Relaxed structures: amorphous Ge28As18Se54

A learned potential made each cell by melting and quenching, and set its density. DFT then relaxed only the atoms.

A cell of the glass (As14Ge22Se43), relaxed in r2SCAN-D3:
79
Lattice="13.2992 0 0 0 13.2992 0 0 0 13.2992" pbc="T T T"
Ge 3.497 0.381 0.193
As 10.499 8.824 0.366
As 3.206 11.258 0.648
Ge 0.102 12.985 0.56
Se 7.132 0.134 0.718
Ge 10.091 1.61 0.885
As 7.018 4.277 1.008
Se 11.847 3.453 1.267
Ge 8.534 10.117 1.394
Se 8.817 7.612 1.782
Se 4.943 4.761 2.112
Se 3.881 1.47 2.31
Ge 6.081 0.737 2.758
As 2.641 11.838 3.047
As 0.344 12.82 3.067
Se 5.426 8.758 3.157
Se 10.423 0.711 3.273
Se 1.559 9.641 3.316
Ge 11.698 2.618 3.395
Se 0.861 1.853 3.704
Ge 5.416 6.385 3.715
Se 11.321 7.871 4.029
Se 6.041 12.001 3.969
Se 7.227 2.315 4.106
Ge 3.39 8.712 4.442
Se 3.18 6.374 4.638
As 12.593 5.879 4.783
Se 7.427 6.189 4.851
Se 10.947 4.165 5.034
Ge 7.58 8.725 4.996
Se 3.912 3.191 5.656
Ge 2.168 1.618 5.921
Ge 5.851 1.828 5.969
Se 11.72 11.385 6.018
Ge 11.455 9.026 6.069
As 5.624 12.647 6.25
Se 2.809 12.775 6.253
Se 8.268 12.53 6.453
Se 3.729 9.662 6.586
Se 10.911 1.182 6.971
As 0.247 8.297 7.117
Ge 5.985 8.7 7.051
Se 12.544 6.109 7.175
Se 9.407 8.64 7.338
Se 1.097 2.936 7.617
Se 6.899 3.118 7.701
Se 5.443 6.618 8.004
Ge 8.491 10.808 7.988
Ge 3.094 7.361 8.136
Ge 12.152 11.298 8.354
Ge 12.726 1.519 8.456
Ge 9.837 0.858 9.039
Se 6.513 10.099 9.007
Se 0.464 12.773 9.139
Se 12.777 9.178 9.209
Ge 7.57 1.753 9.487
Se 10.083 11.71 9.686
Se 3.27 9.138 9.929
Se 8.58 5.215 10.019
Se 3.285 5.36 10.123
Se 11.408 2.179 10.323
Se 6.095 0.132 10.36
Se 12.984 6.124 10.475
As 1.226 4.296 10.856
As 8.245 3.232 11.315
Ge 2.913 7.4 11.417
Se 9.722 8.342 11.456
As 9.768 6.006 11.984
As 6.303 8.051 11.993
As 5.952 3.658 12.142
As 0.672 7.126 12.448
Ge 5.61 1.211 12.467
Se 1.464 1.404 12.85
Se 6.786 10.167 12.983
Se 1.058 10.988 12.989
Se 11.229 12.922 13.076
Se 1.324 4.917 13.181
Ge 7.699 6.45 13.273
Se 4.33 7.462 13.268

A cell of the glass (As14Ge22Se42), relaxed in r2SCAN-D3:
78
Lattice="13.2376 0 0 0 13.2376 0 0 0 13.2376" pbc="T T T"
Se 4.685 10.934 0.151
Se 12.583 4.569 0.475
As 4.193 1.573 0.67
Se 2.767 7.885 0.739
Se 1.803 1.776 0.804
As 1.642 4.237 0.799
Se 6.676 7.751 0.928
Ge 8.03 9.703 0.855
Se 1.13 11.815 1.115
Se 10.657 12.464 1.054
Se 10.048 8.575 1.158
As 0.267 9.59 1.495
Ge 11.222 10.41 2.175
Se 7.156 11.434 2.154
Se 8.536 2.574 2.523
Se 4.878 3.09 2.489
Ge 3.966 7.168 2.909
Ge 8.889 12.738 3.349
Se 3.122 13.164 3.422
Se 4.57 9.545 3.559
Se 10.578 5.66 3.729
Se 1.384 3.766 3.78
Ge 3.056 2.293 3.97
Ge 10.05 3.359 4.156
Se 1.779 7.299 4.175
Ge 8.266 8.741 4.183
Ge 6.794 2.595 4.354
Se 10.286 10.51 4.369
Se 11.75 1.664 4.51
Se 6.931 0.093 5.05
Se 5.057 5.378 5.275
Ge 4.54 13.157 5.294
As 9.038 6.562 5.368
Ge 5.08 9.552 5.804
Ge 2.955 6.287 5.9
As 12.429 7.895 6.128
Se 3.962 2.033 6.182
Se 9.047 3.235 6.365
As 12.778 5.398 6.372
Se 7.366 9.56 6.375
Ge 10.755 1.556 6.629
Se 3.96 11.442 6.777
Ge 6.094 6.376 7.322
As 10.282 7.506 7.275
Se 9.974 12.633 7.251
Se 4.012 8.003 7.365
Se 1.662 5.124 7.483
Se 0.28 8.755 8.065
Se 12.342 2.189 8.272
As 11.314 5.513 8.396
Se 5.69 1.011 8.982
Se 4.981 4.732 8.97
As 9.115 0.052 9.401
Ge 12.778 7.072 9.614
As 4.732 12.273 9.82
As 8.314 3.6 9.938
Ge 11.064 1.421 10.116
As 9.891 11.119 10.304
Se 8.199 5.913 10.642
Se 4.982 8.205 10.657
Ge 5.822 5.946 10.776
Ge 6.384 2.25 10.98
Se 1.371 6.315 10.954
Se 1.479 9.877 10.995
Se 3.041 0.163 11.188
Se 11.348 8.005 11.329
Se 12.712 0.337 11.407
Se 10.107 3.139 11.464
Se 7.946 10.211 11.53
As 0.623 4.181 11.686
Ge 6.257 12.023 11.756
As 4.249 3.087 11.9
Ge 11.444 11.744 12.144
Ge 12.739 9.627 12.347
Ge 2.459 11.443 12.424
Se 7.404 0.667 12.546
Se 5.332 4.987 12.902
Ge 4.754 8.474 12.981

A cell of the glass (As14Ge22Se42), relaxed in r2SCAN-D3:
78
Lattice="13.2376 0 0 0 13.2376 0 0 0 13.2376" pbc="T T T"
Se 0.469 13.193 0.017
As 8.137 4.278 0.608
Se 4.697 11.878 0.662
Se 10.911 1.85 0.771
Se 12.777 6.839 1.039
Se 8.166 12.358 1.041
Se 5.912 5.081 1.213
Ge 9.288 7.495 1.38
As 3.804 9.775 1.409
As 11.423 8.754 1.677
As 7.271 8.851 1.832
Ge 9.8 0.342 2.246
Se 2.578 1.483 2.483
Ge 3.877 12.722 2.744
Ge 6.821 6.624 2.801
Se 2.447 10.811 3.113
Se 0.025 3.912 3.16
Se 9.096 5.937 3.187
Ge 13.228 6.258 3.235
Se 11.262 12.128 3.459
Se 8.682 1.772 3.753
Se 8.268 9.671 3.79
Se 5.843 12.838 3.935
Se 2.054 7.064 4.217
Ge 2.853 2.277 4.748
Se 11.656 7.339 4.679
As 12.405 0.487 4.878
Se 5.742 6.781 4.909
Se 4.948 3.063 5.264
As 0.743 3.423 5.417
Ge 0.408 8.922 5.42
Ge 10.302 1.8 5.487
Se 2.811 0.084 5.827
Se 10.567 4.122 6.035
Ge 5.394 0.712 6.138
As 7.536 7.902 6.077
As 6.345 10.047 6.138
Ge 1.377 5.756 6.176
Se 8.286 11.427 6.636
Se 12.436 12.371 6.867
As 12.696 7.112 6.969
Se 9.269 1.159 7.546
Se 2.483 10.289 7.47
Se 3.272 5.98 7.599
Ge 1.437 12.603 7.853
Ge 9.405 3.483 7.996
Se 7.158 4.216 8.021
Se 6.527 7.458 8.397
Se 0.58 3.63 8.652
As 5.816 9.688 8.651
Se 3.992 2.154 8.786
Ge 7.965 10.876 8.941
Ge 1.912 5.463 9.466
Ge 1.789 9.32 9.517
Se 9.977 9.709 9.524
Se 0.396 7.327 9.72
Ge 2.188 0.98 9.889
Se 10.269 4.49 9.983
Se 11.651 0.906 10.11
Se 0.212 11.017 10.142
Ge 12.202 3.193 10.379
As 6.791 4.774 10.353
Se 7.743 12.78 10.443
Ge 4.741 3.457 10.611
Se 3.598 12.517 10.823
Se 3.513 8.942 11.122
Se 3.087 5.01 11.441
As 7.659 2.893 11.765
As 9.477 9.618 11.855
Ge 1.743 11.602 11.95
Ge 9.213 12.047 12.157
Ge 1.761 2.018 12.292
Ge 11.376 0.201 12.352
Se 13.13 3.67 12.448
Se 5.414 2.192 12.483
Se 9.15 6.127 12.657
Se 11.703 9.747 12.75
As 1.979 9.38 12.945

A cell of the glass (As14Ge22Se42), relaxed in r2SCAN-D3:
78
Lattice="13.2376 0 0 0 13.2376 0 0 0 13.2376" pbc="T T T"
As 1.876 3.373 0.263
Ge 8.725 4.269 0.314
Se 6.499 3.591 0.389
As 13.151 4.941 0.59
Se 10.006 12.865 1.034
Se 4.531 9.247 1.148
As 11.67 3.045 1.175
Se 12.507 10.292 1.163
Se 3.543 0.779 1.667
Ge 4.163 3.168 2.431
As 9.94 4.366 2.47
Se 7.899 8.29 2.484
Ge 10.844 11.278 2.593
Ge 6.215 9.925 2.693
Se 6.993 12.131 2.672
Ge 3.058 9.159 3.012
Se 8.884 2.271 3.114
Se 1.744 7.248 3.286
Ge 4.921 13.182 3.333
Se 11.38 7.585 3.44
Se 1.857 11.151 3.381
Ge 9.755 9.291 3.603
Se 2.081 3.702 4.05
Se 5.382 5.646 4.193
Se 5.534 1.998 4.417
Se 11.704 12.444 4.495
Se 4.785 9.562 4.751
As 3.625 11.735 4.944
Ge 0.003 8.225 5.058
As 11.512 5.055 5.171
Ge 2.967 5.736 5.215
Ge 9.383 2.393 5.429
Ge 3.266 2.117 5.63
Se 9.018 9.767 5.816
Se 11.63 2.753 6.063
Ge 10.193 11.766 6.173
Se 9.515 6.038 6.251
Se 8.443 0.333 6.407
Ge 5.91 5.021 6.399
Se 13.214 6.124 6.457
Ge 8.218 4.135 6.692
Se 4.127 3.749 7.365
Se 6.191 7.156 7.487
As 4.75 0.187 7.692
Se 5.705 11.249 7.676
Se 1.82 10.922 7.849
As 3.815 9.681 8.152
Se 11.315 11.253 8.159
Se 1.116 1.127 8.634
Ge 7.963 1.23 8.876
Se 8.862 3.392 8.901
Ge 2.803 12.735 9.016
Se 2.865 6.752 9.147
As 11.198 0.038 9.461
Ge 5.214 6.842 9.613
As 5.636 1.362 9.702
Se 12.458 3.765 9.884
Se 8.974 12.97 10.371
Ge 0.931 2.342 10.648
As 3.599 9.676 10.615
Se 5.957 4.985 10.742
As 11.769 7.515 10.83
Se 5.834 8.831 10.847
Se 12.465 12.144 11.159
Se 5.798 12.782 11.246
Se 2.849 3.55 11.284
Ge 1.861 6.642 11.307
As 3.513 12.087 11.328
Se 0.557 8.721 11.377
Ge 12.951 5.457 11.451
Se 8.875 6.203 12.077
Se 9.373 9.683 12.13
Se 10.123 2.581 12.62
Se 0.602 1.352 12.777
Ge 11.001 11.252 12.822
Ge 5.8 6.051 12.957
As 10.559 7.711 12.963
Se 3.178 6.351 13.227

A cell of the glass (As14Ge22Se43), relaxed in r2SCAN-D3:
79
Lattice="13.2992 0 0 0 13.2992 0 0 0 13.2992" pbc="T T T"
Se 12.613 5.235 0.002
Ge 13.094 10.796 0.031
Ge 1.602 4.617 0.163
Ge 3.821 2.224 0.725
Se 1.691 9.601 0.729
Se 6.482 3.9 0.79
Se 3.649 13.059 1.117
Se 6.891 10.094 1.805
As 9.288 10.107 1.931
Se 12.234 11.867 1.946
Se 7.676 0.517 1.977
As 0.243 8.338 2.246
Se 2.041 3.748 2.369
Se 5.219 6.431 2.648
Ge 10.388 4.452 2.724
Ge 5.422 13.187 2.7
Ge 6.943 2.641 2.771
Ge 3.867 8.773 2.798
Se 9.903 8.157 3.224
Se 10.511 2.06 3.33
Ge 3.048 5.636 3.491
As 13.119 10.373 3.652
Ge 6.158 11.095 3.835
Se 4.977 1.934 3.886
As 9.771 11.636 3.885
As 1.884 7.713 4.007
Se 12.336 5.022 4.142
Se 7.948 4.08 4.455
Se 0.679 1.327 4.586
Ge 6.046 5.631 4.773
As 11.007 9.649 4.799
Ge 12.113 2.79 4.89
Se 4.538 9.769 4.894
Se 7.9 11.337 5.38
Se 3.913 4.832 5.575
Se 6.782 7.43 6.129
Se 2.163 11.616 6.327
Se 10.124 6.424 6.412
Ge 0.599 0.091 6.61
Se 11.836 12.24 6.948
Ge 3.645 1.368 7.111
Se 11.399 2.719 7.175
Se 0.288 8.031 7.219
Se 0.545 5.674 7.651
As 8.071 6.152 7.692
Ge 11.455 5.016 7.755
Se 4.953 12.641 8.297
Se 1.465 1.34 8.406
As 1.996 10.754 8.536
Se 4.781 2.902 8.75
Se 8.42 1.398 8.841
As 11.992 8.75 8.917
Ge 12.801 11.115 8.857
Se 6.834 9.711 8.976
As 8.546 8.09 9.245
Se 3.54 7.532 9.282
Ge 6.135 1.14 9.448
As 1.295 4.645 9.837
Se 10.769 5.247 10
As 3.123 12.48 9.977
Ge 5.022 8.964 10.372
As 12.048 12.939 10.385
Se 7.151 4.603 10.673
Ge 3.668 5.483 10.728
As 0.105 8.357 10.921
Ge 12.875 5.912 11.028
Ge 8.755 0.862 11.145
Ge 7.727 6.865 11.234
Se 10.002 12.119 11.378
Se 4.075 10.833 11.489
Se 6.467 0.628 11.755
Se 0.466 12.679 12.048
Se 2.032 2.675 12.195
Se 6.011 8.034 12.318
Se 11.614 9.231 12.288
Se 9.945 2.409 12.534
Ge 8.356 4.162 12.668
Se 2.958 6.425 13.005
Se 9.278 6.354 12.998

A cell of the glass (As14Ge22Se42), relaxed in r2SCAN-D3:
78
Lattice="13.2376 0 0 0 13.2376 0 0 0 13.2376" pbc="T T T"
As 4.663 2.902 0.015
Se 5.036 10.38 0.303
Ge 6.177 12.474 0.554
Ge 9.142 1.209 0.82
Se 6.108 6.059 1.029
Se 11.457 1.029 1.052
Se 1.08 3.319 1.148
Ge 6.646 3.725 1.139
Ge 2.603 7.439 1.236
Se 2.429 0.061 1.253
Ge 12.082 7.772 1.435
Se 10.377 6.165 1.486
Ge 3.215 2.314 2.077
As 4.015 5.556 2.166
As 3.737 10.092 2.31
Ge 0.5 10.355 2.4
Se 11.41 9.634 2.751
Se 0.677 6.888 2.86
Se 7.566 8.722 2.886
Se 6.366 12.744 2.919
Ge 8.052 1.189 2.997
Ge 0.473 4.371 3.114
Ge 3.036 12.328 3.333
As 11.785 1.385 3.422
Se 7.158 3.321 3.445
Ge 5.317 8.77 3.703
Se 11.507 3.756 3.857
Se 4.287 6.69 4.259
Se 1.014 11.461 4.405
Se 9.77 0.587 4.511
Se 2.083 4.026 4.821
Se 3.677 0.752 4.93
As 8.037 9.925 4.934
Ge 1.403 1.631 5.354
As 10.97 7.174 5.352
Se 5.776 9.81 5.784
Se 7.296 5.9 6.103
Ge 8.709 7.838 6.074
Se 11.731 9.223 6.414
Se 5.272 3.367 7.242
Se 11.186 5.772 7.353
As 0.784 5.089 7.561
Se 5.281 12.864 7.669
Se 11.524 1.492 7.771
Se 2.113 1.673 7.861
Ge 3.066 3.977 8.047
Ge 6.867 6.657 8.281
Se 1.237 7.329 8.3
Ge 12.085 7.803 8.305
Se 8.559 8.323 8.434
Se 9.029 12.296 8.483
Se 4.626 7.26 8.684
As 4.326 10.904 8.724
Ge 0.107 2.065 9.132
Se 12.563 11.187 9.087
Ge 6.875 12.731 9.4
As 10.18 0.782 9.646
Ge 5.754 3.153 9.576
Se 0.219 4.319 9.808
As 1.312 10.259 10.131
Se 2.763 12.124 10.097
Se 7.169 5.098 10.152
Se 6.181 10.635 10.269
Se 3.577 3.832 10.453
Ge 11.469 7.82 10.751
As 6.961 1.412 10.941
Ge 4.8 6.172 10.938
As 11.709 12.503 10.897
Se 10.676 5.602 11.086
Se 0.129 0.945 11.226
Se 9.743 8.933 11.982
As 4.941 0.73 12.246
Se 1.728 6.529 12.351
Ge 13.234 8.123 12.442
Se 0.841 10.357 12.491
As 9.176 6.664 12.67
Se 8.444 12.465 12.892
Se 8.65 3.363 13.115
